Relaxed structures from a DFT study of randomly placed interstitial N atoms in TiSi2 (Fddd); 11.9 per 100 lattice sites

They can include metastable forms, forms that only their symmetry keeps from distorting, and reference structures, such as a clean host or a free molecule. Many lattices were held, and may come from another functional. Learned potentials proposed many of the starting structures, and made any amorphous part.

A periodic cell (25 N, 140 Si and 70 Ti atoms), relaxed in PBEsol with the lattice free:
235
Lattice="-4.7844 -12.2669 4.601 4.7798 4.0308 13.6329 -11.9519 8.1453 4.5186" pbc="T T T"
Si -1.459 -0.809 1.927
Si -1.366 -3.09 2.467
Si -3.623 0.662 2.45
N -0.074 0.021 2.655
Si -9.467 5.267 4.208
Ti -7.252 -4.141 4.543
Ti -2.405 -4.105 4.533
Si -9.622 2.8 4.476
Ti -7.193 4.046 4.475
Si -4.85 -10.847 4.592
Si -4.767 -5.472 4.641
Si -4.794 -2.8 4.632
Si -2.456 -1.325 4.558
Si -7.18 1.292 4.611
Si -2.428 1.267 4.626
Si -4.789 2.736 4.579
Ti -4.769 -8.187 4.681
Si -7.199 -1.349 4.698
Ti -4.802 -0.012 4.668
Ti -0.056 0.004 4.674
N -10.864 6.191 4.847
Si -2.536 -7.115 4.937
N -12.104 3.997 6.254
N -2.431 -4.255 6.469
N -7.127 -4.114 6.493
Ti -8.418 2.024 6.641
Si -8.414 4.835 6.594
Si -10.803 0.721 6.717
Si -6.023 3.321 6.689
Si -1.218 3.281 6.72
Si -3.609 4.763 6.725
Ti -5.968 6.11 6.693
Ti -6.094 -2.187 6.83
Si -8.379 -0.789 6.821
Si -3.611 -0.779 6.753
Si -6.036 0.722 6.809
Ti 1.234 1.868 6.793
Ti -3.633 1.987 6.776
Ti -13.068 2.105 6.792
Si -10.611 3.239 6.779
Ti -10.969 6.309 6.833
Si -5.962 -7.457 6.916
Ti -1.304 -2.244 6.853
Si -1.262 0.614 6.88
Ti -5.919 -10.319 7.036
Si -3.598 -8.903 6.995
Si -10.731 -7.483 6.956
Ti -8.277 -6.061 6.968
Ti -3.571 -6.086 6.978
Si -10.765 -4.819 6.957
Si -3.766 -3.249 7.024
Ti -10.721 -2.087 7.044
Si -8.364 -8.928 7.051
Si -13.081 -0.782 7.089
Si -1.079 -5.065 7.249
Si -8.494 -3.24 7.209
Si -5.836 -5.02 7.26
N -10.477 5.275 8.518
Si -9.503 0.854 8.694
N -8.186 2.012 8.659
Si -7.227 5.199 8.708
Si -5.002 -1.156 8.833
N -13.255 2.055 8.77
Si -2.403 2.69 8.873
Si 2.358 2.76 8.942
Ti -4.879 4.077 8.888
Ti -0.064 4.141 8.889
Si -9.743 6.886 8.937
Ti -14.437 -4.217 9.044
Si -0.047 1.235 9.005
Si -4.837 1.306 9.04
Si -2.543 5.263 9.015
Si -9.578 -6.893 9.116
Si -4.748 -6.929 9.14
Si -12.013 -5.48 9.119
Si -2.269 -2.937 9.113
Si -0.007 -1.374 9.076
Ti -2.492 -0.157 9.07
Si -12.162 5.465 9.132
Si -4.754 -9.528 9.219
Ti -7.162 -8.195 9.166
Ti -2.374 -8.2 9.191
Si -7.227 -5.416 9.239
Ti -9.61 -4.142 9.236
Si -11.978 -2.818 9.222
Si -14.343 -1.388 9.193
Ti -7.203 0.034 9.161
Ti -11.97 0.07 9.247
Ti -9.562 3.602 9.177
Si -2.453 -5.464 9.255
Ti -4.724 -3.996 9.307
Si -7.186 -2.755 9.272
Si -9.593 -1.423 9.309
Si -11.966 2.979 9.508
Si -7.024 2.97 9.472
N -8.179 6.422 9.54
N -3.682 -1.992 9.589
N -10.671 1.782 9.554
Si -3.775 3.122 10.912
Si -8.214 9.126 11.008
Si -15.434 -3.189 11.134
Ti -1.226 2.07 11.147
Si -1.059 4.821 11.1
Si 1.165 0.742 11.222
Si -10.909 7.181 11.248
Si -3.595 -7.478 11.324
Ti -5.997 -6.184 11.271
Ti -1.141 -6.133 11.266
Si -13.211 -4.834 11.292
Ti 1.219 -2.12 11.303
Si -1.169 -0.78 11.27
Si -3.596 0.691 11.263
Si 1.134 3.326 11.25
Si -5.898 4.837 11.343
Ti -3.469 6.078 11.313
Si -5.873 7.402 11.313
Si -8.405 -4.851 11.381
Si -3.531 -4.85 11.42
Si -10.759 -3.393 11.406
Si -1.167 -3.359 11.393
Si -5.966 -3.317 11.405
Ti -13.151 -2.094 11.422
Ti -8.375 -2.098 11.439
Si -5.981 -0.76 11.425
Ti -5.93 1.994 11.412
Ti -3.542 -2.071 11.534
Si -10.736 -0.806 11.457
Si -13.167 0.604 11.545
Si -8.314 0.649 11.494
Si -8.346 3.289 11.485
Si -10.756 4.682 11.507
Ti -8.355 6.168 11.525
Ti -10.753 1.967 11.556
N -2.514 4.008 11.697
N -9.427 8.077 11.689
N -1.349 -6.214 13.231
N -5.896 -6.03 13.199
Si -0.021 -5.086 13.338
Si -2.219 1.063 13.261
Ti 0.045 -0.046 13.427
Si 2.333 1.407 13.441
Ti -7.126 -4.169 13.488
Si -14.359 -2.812 13.548
Si 0.027 2.712 13.471
Si -4.891 2.892 13.484
Ti -7.127 4.067 13.547
Ti 2.284 4.189 13.511
Si -7.113 9.511 13.498
Si -9.583 -5.448 13.599
Ti -11.919 -4.135 13.557
Si -4.736 -2.795 13.615
Si -11.936 -1.352 13.629
Si -7.174 -1.338 13.583
Ti -9.55 -0.061 13.644
Si -7.136 1.296 13.633
Si -9.505 2.69 13.614
Ti -2.331 3.929 13.632
Si -9.603 5.382 13.603
Si -4.752 5.358 13.591
Si -7.074 6.836 13.601
Ti -9.578 8.1 13.65
Ti -4.715 8.111 13.581
Ti -2.327 -4.167 13.673
Si -9.531 -2.849 13.655
Si 0.049 -2.783 13.734
Si -2.354 -1.332 13.723
Ti -4.708 0.05 13.66
Si -11.904 1.218 13.708
Ti -11.929 4.032 13.695
Si -2.369 6.726 13.738
Si -2.62 -7.122 13.938
Si -4.553 -5.23 13.937
N -3.484 1.998 14.04
Si -0.09 5.107 14.004
N 0.027 -0.033 15.42
N -7.054 -4.17 15.506
N -2.465 3.973 15.577
Si -8.224 4.933 15.577
Ti -8.413 10.186 15.642
Ti -5.989 -2.169 15.712
Si -10.801 3.174 15.674
Si -5.951 8.89 15.653
Si -8.33 -0.799 15.822
Ti -8.366 2.08 15.785
Si -5.958 3.274 15.847
Ti -5.976 6.106 15.821
Si -8.313 7.467 15.793
Ti -10.741 -2.104 15.881
Si -3.579 -0.782 15.891
Si -13.145 -0.744 15.929
Si -10.67 0.638 15.85
Si -5.959 0.735 15.91
Ti 1.089 1.879 15.863
Si -3.585 7.398 15.861
Si -1.208 -7.373 15.98
Ti -3.587 -6.178 15.991
Si -3.475 -3.352 15.972
Ti -1.149 -2.017 15.973
Ti -1.28 5.952 16.043
Si -1.209 -4.826 16.088
Si 1.155 -3.449 16.058
Si -8.464 -3.265 16.063
Si 1.284 -1.016 16.114
Si -1.383 0.732 16.125
Ti -3.556 2.08 16.071
Si -1.075 3.138 16.244
Si -3.769 4.942 16.207
Si -5.874 -5.153 16.326
N -9.468 4.049 16.459
N -5.888 -2.239 17.709
Si -7.402 11.116 17.7
N -8.239 1.943 17.802
Si -7.066 5.204 17.897
Si -9.542 7.079 17.872
Ti -7.105 8.369 17.887
N -3.605 -6.15 17.951
Si -9.491 -1.421 18.085
Ti -11.964 0.17 18.131
Si -2.371 -2.834 18.227
Ti -7.143 -0.097 18.235
Si -4.823 1.246 18.24
Ti -4.835 3.988 18.241
Ti -4.685 -4.206 18.393
Si -7.24 -3.034 18.483
Si -4.73 -1.202 18.513
Si -9.494 0.94 18.475
Ti -9.432 3.795 18.49
N -8.645 5.698 18.508
Si -2.241 -5.274 18.63
N -10.792 2.085 18.612
Si -7.007 2.836 18.639
Si -10.755 -0.769 20.289
Ti -8.36 -2.078 20.439
Si -8.324 0.624 20.608
Ti -10.738 1.955 20.629

A periodic cell (25 N, 140 Si and 70 Ti atoms), relaxed in PBEsol with the lattice free:
235
Lattice="-11.976 -4.1033 0.0023 2.3655 -12.2293 9.1205 -2.3685 8.1211 13.6351" pbc="T T T"
N -4.726 -4.142 1.825
Ti -10.86 -6.118 2.248
Si -8.376 -4.795 2.207
Si -10.764 -3.369 2.204
Ti -8.281 -2.075 2.235
Si -1.221 -3.326 2.322
Ti -3.634 -2.146 2.328
Si -1.243 -0.733 2.322
Si -5.964 -0.765 2.364
Si -6.047 -3.243 2.586
N -1.203 -6.136 4.22
Si -9.755 -5.342 4.265
Si -9.299 -2.952 4.257
Si -7.039 -6.965 4.418
Ti -11.946 -4.033 4.467
Si -0.015 -2.745 4.527
Si -2.399 -1.315 4.542
Si -12.017 -1.228 4.548
Ti -9.55 -8.062 4.579
Ti -7.189 -4.239 4.601
Si -7.161 -1.351 4.587
Ti -4.798 -0.033 4.576
Si -2.403 1.336 4.575
Si -4.762 -5.472 4.722
Ti -2.296 -4.191 4.691
Si -4.733 -2.804 4.666
Si 0.144 -5.184 4.822
Si -2.56 -7.066 4.857
N -10.669 -2.247 5.02
N -8.412 -6.093 5.099
Si -10.96 -5.032 6.556
Si 1.101 -8.871 6.701
Si -8.164 -3.223 6.687
Si -3.579 -0.703 6.744
Si -1.189 0.708 6.702
Ti -3.648 2.171 6.721
Si -8.421 -8.814 6.825
Si -5.996 -7.402 6.825
Ti -5.923 -2.043 6.799
Ti -1.229 -2.048 6.796
Si -8.335 -0.784 6.848
Si -10.761 0.676 6.813
Si -5.952 0.699 6.782
Si -1.155 3.383 6.772
Ti -10.772 -10.186 6.892
Si -3.684 -8.93 6.891
Si -10.816 -7.432 6.937
Si -1.159 -7.439 6.884
Ti -3.569 -6.127 6.911
Si -5.936 -4.823 6.901
Si -3.577 -3.381 6.862
Si -1.19 -4.803 6.965
Ti -10.672 -2.147 6.951
Si -8.543 -11.156 7.075
Ti -6.055 -10.344 7.106
Ti -8.434 -6.036 7.085
N -9.581 -4.139 7.149
N -8.505 -14.117 8.62
N -1.266 -10.428 8.575
Ti -2.373 -8.274 8.943
Si -11.848 -2.988 8.9
Ti -2.35 0.078 8.863
Si -4.732 1.309 8.934
Si -2.459 2.936 8.857
Ti -9.668 -12.325 8.972
Ti -7.216 -8.112 8.983
Si -4.753 -6.918 8.951
Si -0.033 -6.794 9.028
Si -11.998 -5.441 8.994
Si -7.092 -2.787 8.993
Si -4.73 -1.32 8.951
Ti -11.95 -0.118 8.967
Ti -7.144 -0.015 8.953
Si -9.539 1.224 9.011
Si -7.181 2.736 9.047
Si -4.738 -9.551 9.135
Si -9.644 -9.376 9.114
Si 0.002 -9.296 9.099
Si -7.137 -5.364 9.144
Si -2.373 -5.376 9.125
Ti -4.748 -4.117 9.089
Ti -0.048 -4.043 9.138
Si -2.417 -2.761 9.061
Si -9.515 -1.359 9.065
Si -2.418 -13.55 9.247
Ti -0.046 -12.138 9.245
Si -9.667 -6.838 9.211
Ti -9.545 -4.09 9.179
Ti -4.746 4.03 9.224
Si -9.737 -15.18 9.324
Ti -4.798 -12.258 9.274
Si -7.24 -10.981 9.252
Si -7.063 -13.426 9.361
Si -2.598 -11.103 9.497
N -1.19 2.001 9.607
N -9.592 -12.276 10.945
N -7.165 -8.151 10.966
Si -3.399 -7.253 11.009
Si -1.394 -0.957 11.014
Si -6.075 -0.885 11.043
N -11.948 -0.029 10.987
Ti -5.957 -6.356 11.141
Si -3.43 0.909 11.053
Ti -10.818 1.846 11.113
Si -1.466 -9.056 11.17
Si -10.659 -3.324 11.247
Ti -8.305 -2.064 11.171
Si -8.327 0.699 11.199
Ti -5.912 1.939 11.17
Si -10.812 -8.826 11.291
Si -8.364 -4.854 11.341
Si -5.917 -3.343 11.338
Si -8.356 3.224 11.267
Si -5.963 4.764 11.295
Ti -8.416 -10.187 11.406
Ti -1.146 -6.193 11.367
Ti -10.916 -6.023 11.402
Si -3.589 -4.83 11.357
Si -1.224 -3.357 11.414
Ti -3.644 -1.934 11.362
Ti -3.574 6.084 11.365
Si -6.022 -11.577 11.494
Ti -3.705 -10.126 11.542
Ti 1.133 -9.983 11.472
Si -8.594 -7.279 11.485
Si -3.529 3.338 11.456
Si -8.191 -13.067 11.612
Si -1.23 -11.531 11.566
Si -10.659 -1.006 11.647
Si -13.327 0.846 11.624
Si -10.751 -11.189 11.666
Si -6.023 -9.193 11.732
Ti -1.113 2.021 11.652
N -0.133 -8.174 11.797
N -12.178 -4.055 11.804
N -4.728 -0.015 11.795
N -4.635 -8.106 11.862
N -8.443 -2.032 13.133
N -10.642 1.804 13.096
N -6.029 -6.153 13.165
N -6.07 2.043 13.177
Ti -7.138 3.93 13.43
Ti -9.647 -8.168 13.542
Si -2.356 -6.847 13.641
Si -9.573 -5.418 13.595
Si -0.048 -5.325 13.646
Ti -7.141 -4.184 13.62
Ti -2.414 -4.114 13.596
Si -4.794 -2.832 13.582
Si -0.078 -2.773 13.623
Ti -11.973 4.04 13.612
Si -9.51 5.324 13.557
Si -2.395 6.833 13.601
Si -2.473 -9.417 13.661
Si -2.442 -1.301 13.676
Ti -9.53 -0.054 13.715
Si -2.377 1.289 13.747
Ti -2.352 4.06 13.747
Si -4.743 5.317 13.659
Ti -7.197 -12.362 13.765
Si -4.848 -10.985 13.751
Si -9.538 -10.923 13.758
Si -7.251 -9.529 13.794
Ti -4.889 -8.107 13.847
Ti 0.032 -8.144 13.763
Ti -11.983 -4.092 13.778
Si -11.911 -1.387 13.84
Si -7.027 -1.279 13.795
Ti -4.842 0.073 13.8
Si -9.447 2.885 13.794
Si -4.611 2.852 13.772
Si -7.343 -7.043 13.912
Si -4.644 -5.317 13.88
Si -9.712 -2.958 13.885
Si -12.062 1.144 13.906
Si -7.318 1.086 13.944
N -9.665 -8.187 15.513
Si -3.759 -9.039 15.845
Si -1.036 -7.186 15.771
Si -8.366 -3.492 15.835
Si -3.557 -3.377 15.82
Ti -5.951 -2.118 15.843
Ti -10.738 -10.096 15.904
Ti -8.511 -6.285 15.944
Si -10.797 -4.86 15.882
Si -6.009 -4.883 15.901
Ti -1.226 -2.036 15.871
Si -8.366 -0.815 15.947
Si -3.592 -0.765 15.906
Ti -3.572 1.999 15.886
Ti -6.034 -10.266 15.966
Ti -3.548 -6.241 16.014
Si -1.211 -4.757 15.956
Ti -10.784 -2.134 16.004
Si -13.162 -0.778 16.024
Si -10.744 0.651 15.961
Si -1.202 0.727 15.968
Ti -8.321 2.114 16.032
Si -6.059 -7.532 16.09
Si -6.012 0.637 16.077
Si -8.301 -9.072 16.21
Si -10.977 -7.274 16.216
Si -5.812 3.116 16.257
N -2.376 -8.113 16.388
Si -7.075 -2.955 17.847
Si -7.192 -5.522 18.047
Ti -9.569 -4.114 18.024
Ti -4.784 -4.118 17.996
Si -4.804 -1.398 18.028
Si -9.733 -1.266 18.04
Si -12.073 -5.382 18.098
Si -2.385 -2.814 18.07
Si -9.679 -9.548 18.225
Si -9.56 -6.907 18.235
Si -4.819 -6.927 18.248
Si 0.017 -6.833 18.21
Si -2.342 -5.371 18.203
Si -12.045 -2.788 18.206
Ti -7.259 -0.185 18.244
Ti -2.487 0.058 18.157
Ti -7.222 -8.236 18.295
Ti -0.02 -4.045 18.308
N -8.379 -2.148 18.73
N -4.596 -4.155 20.026
Si -8.373 -5.131 20.128
N -9.794 -4.154 20.056
Si -5.983 -3.117 20.067
Ti -10.827 -6.077 20.249
Ti -3.617 -2.106 20.23
Si -1.254 -3.348 20.424
Si -10.801 -8.943 20.458
Si -8.344 -7.465 20.508
Ti -5.922 -5.987 20.455
Si -3.413 -5.094 20.847
N -7.186 -4.091 20.864

A periodic cell (25 N, 140 Si and 70 Ti atoms), relaxed in PBEsol with the lattice free:
235
Lattice="-11.9635 -0.0119 -4.5429 -2.4117 -12.3339 9.1049 -2.3577 8.1405 13.5561" pbc="T T T"
Si -8.387 -0.729 -2.371
Si -10.75 0.752 -2.269
Si -11.84 -3.037 -0.287
N -6.287 -1.474 -0.349
Ti -7.226 0.219 -0.26
Si -9.581 -1.124 -0.248
Ti -11.911 -0.113 -0.125
Si -9.6 1.368 -0.061
Si -7.031 -3.03 0.026
Si -4.577 -1.342 0.006
Si -12.024 -5.457 0.221
Ti -9.694 -4.239 0.233
Ti -2.396 0.023 0.166
N -8.681 -2.554 0.303
N -7.19 -0.102 1.754
Si -12.936 0.913 1.922
Ti -3.543 -2.052 2.14
Si -5.978 -3.34 2.243
Ti -8.346 -1.922 2.171
Si -10.775 -0.801 2.219
Si -1.088 -0.74 2.165
Ti -6.022 1.923 2.159
Ti -10.746 2.035 2.192
Si -13.146 3.353 2.179
Si -8.462 -4.96 2.286
Si -13.215 -4.868 2.331
Ti -13.342 -1.97 2.323
Si -3.627 0.704 2.278
Si -13.152 -7.505 2.399
Ti -10.81 -6.2 2.353
Si -10.845 -3.328 2.381
Si -8.486 0.907 2.432
Si -5.824 -0.91 2.513
N -3.721 -2.185 4.123
N -8.414 -2.038 4.133
N -13.108 -2.093 4.247
Si -2.366 -1.055 4.174
N -6.272 -5.678 4.268
Ti -7.339 -3.972 4.328
Si -11.903 1.284 4.422
Si -2.348 1.324 4.41
Si -4.727 2.696 4.416
Si -9.587 2.786 4.425
Ti -11.967 4.068 4.424
Si -11.971 -6.892 4.546
Si -9.64 -5.456 4.504
Ti -9.508 -0.116 4.541
Si -7.138 1.311 4.503
Si -11.955 -9.518 4.643
Ti -9.516 -8.221 4.6
Ti -12.092 -4.024 4.568
Ti -2.433 -3.944 4.629
Ti -4.705 -0.132 4.59
Si -7.092 -7.21 4.679
Si -2.391 -6.928 4.72
Si -4.58 -5.513 4.71
Si -9.801 -2.945 4.783
Si -4.981 -3.047 4.894
N -1.152 -2.063 4.932
Si -7.047 -1.167 4.872
Si -11.803 -1.111 4.895
N -7.177 -4.188 6.317
N -7.133 4.084 6.269
Ti -13.122 1.988 6.636
Si -10.784 3.341 6.623
Si -8.592 4.948 6.64
Si -8.342 -11.522 6.694
Si -10.778 -7.5 6.694
Ti -13.203 -6.203 6.703
Ti -8.323 -6.084 6.729
Si -10.822 -4.851 6.678
Si -10.729 0.736 6.748
Ti -3.48 1.872 6.709
Ti -8.312 2.123 6.669
Si -5.779 3.099 6.705
Si -13.185 4.781 6.686
Ti -10.754 -10.258 6.823
Si -13.149 -8.96 6.833
Si -8.332 -8.976 6.824
Si -5.969 0.646 6.759
Ti -5.888 -10.378 6.89
Si -5.926 -7.577 6.857
Ti -3.611 -6.212 6.938
Si -13.173 -3.402 6.915
Ti -10.761 -2.069 6.949
Si -3.771 -0.882 6.862
Si -8.423 -0.738 6.871
Si -3.572 -8.977 7.049
Si -3.638 -3.426 7.007
Ti -6.1 -2.209 6.985
Si -13.141 -0.764 6.95
Si -5.871 -5.061 7.141
Si -8.505 -3.278 7.073
N -2.249 -0.014 7.174
N -5.926 5.969 8.462
Si -12.146 -5.321 8.736
Si -9.427 -7.038 8.752
Si -14.095 1.073 8.771
Ti -4.714 4.046 8.782
Ti -9.536 4.132 8.808
Ti -7.134 -0.068 8.92
Si -9.528 1.296 8.912
Si -4.764 1.255 8.936
Si -11.912 2.703 8.891
Si -7.13 2.669 8.899
Si -11.95 5.345 8.857
Si -2.386 5.31 8.874
Si -7.176 -10.998 9.039
Si -14.328 -9.541 9.017
Ti -11.918 -8.102 9.026
Si -14.363 -6.93 9.005
Ti -9.671 -4.29 8.989
Ti -14.382 -4.153 9.038
Si -11.972 -2.812 9.042
Ti -11.883 -0.033 9.041
Si -2.354 2.778 8.96
Ti -14.309 3.937 9.006
Si -14.317 6.814 9.018
Si -9.582 -9.461 9.056
Ti -7.176 -8.263 9.078
Si -7.215 -5.533 9.106
Si -2.427 -5.439 9.099
Si -4.771 -1.392 9.073
Si -9.535 -1.345 9.067
Si -2.386 -11.014 9.208
Si -4.777 -9.561 9.177
Ti -2.387 -8.21 9.17
Si -4.803 -6.933 9.158
Ti -4.798 -4.149 9.187
Si -7.213 -2.846 9.151
Si -14.293 -1.375 9.237
Ti -2.308 -0.185 9.177
Si -7.192 5.035 9.165
Si -2.559 -2.949 9.441
N -8.508 6.178 9.37
N -10.807 -6.195 9.474
N -4.722 4.094 10.777
Si -8.576 3.162 10.942
Si -8.169 0.804 11.027
Si -13.146 3.036 11.043
Si -10.621 4.923 10.954
Si -8.504 -5.085 11.147
Si -13.303 -5.043 11.108
Si -10.555 -3.228 11.062
Si -6.155 -0.865 11.113
Si -3.54 0.811 11.054
Ti -13.091 5.987 11.134
Si -6.046 7.298 11.125
Si -10.789 -8.976 11.237
Si -10.873 -0.839 11.19
Ti -5.932 2.122 11.212
Si -6.019 -8.964 11.32
Si -13.2 -7.533 11.298
Si -8.375 -7.526 11.27
Si -3.603 -7.495 11.344
Ti -6.018 -6.12 11.335
Si -5.833 -3.284 11.282
Ti -8.278 5.96 11.33
Ti -3.63 6.129 11.337
Ti -3.586 -10.282 11.367
Si -3.605 -4.878 11.395
Ti -13.023 -2.23 11.379
Ti -8.353 -2.062 11.396
Ti -10.724 1.971 11.355
Ti -10.821 -6.125 11.464
Ti -3.64 -1.96 11.506
Si -13.073 0.64 11.487
Si -3.415 3.163 11.451
Si -5.958 4.977 11.61
N -11.874 -4.176 11.685
N -11.846 3.983 11.771
N -7.333 -4.007 11.855
N -9.464 -0.026 11.858
N -4.895 0.041 11.92
N -7.256 3.808 11.862
Ti -9.596 -8.25 13.411
Si -7.148 -7.035 13.449
Si -14.409 -5.465 13.399
Ti -4.757 -8.272 13.53
Si -14.361 -2.842 13.518
Si -4.772 2.858 13.531
Si -12.06 -6.934 13.561
Si -9.617 -5.454 13.567
Si -4.769 -5.479 13.582
Ti -12.012 -4.177 13.631
Si -4.771 -2.877 13.634
Si -9.586 -2.866 13.732
Si -11.915 -1.382 13.67
Si -7.198 -1.267 13.713
Ti -14.301 -0.081 13.715
Si -11.945 1.131 13.722
Si -9.561 2.638 13.694
Si -4.641 5.334 13.65
Ti -7.177 -4.222 13.768
Ti -9.564 -0.091 13.841
Si -7.098 1.18 13.781
Ti -7.036 3.89 13.837
Ti -4.673 -0.046 13.927
N -3.515 1.791 14.11
Si -15.772 -5.098 15.448
Ti -8.408 -6.345 15.569
Si -5.943 -7.595 15.677
Ti -13.348 -6.097 15.714
Si -10.789 -4.878 15.717
Si -13.073 -3.272 15.678
Ti -5.97 -2.139 15.748
Ti -3.601 -6.241 15.785
Si -5.94 -4.998 15.815
Si -3.531 -3.417 15.793
Si -3.506 4.695 15.768
Si -8.379 -3.447 15.897
Ti -10.74 -2.138 15.942
Ti -8.38 1.969 15.896
Ti -15.453 -2.24 16.024
Si -13.124 -0.818 15.97
Si -8.346 -0.825 15.993
Si -3.446 -0.838 16.044
Si -10.748 0.633 15.977
Si -5.85 3.186 15.972
Si -5.957 0.694 16.064
Ti -3.522 1.933 16.131
N -14.509 -4.183 16.249
N -5.857 -2.086 17.695
Si -12.176 -5.248 17.755
Ti -4.843 -4.068 17.91
Ti -9.597 -4.428 18.041
Si -11.976 -2.848 18.138
Si -6.952 -5.48 18.156
Ti -14.367 -4.173 18.218
Si -7.312 -3.023 18.171
Si -9.521 -1.587 18.164
Ti -7.024 -0.334 18.229
Si -4.539 -1.248 18.505
Si -5.767 -3.284 20.211
N -7.046 -4.248 20.889
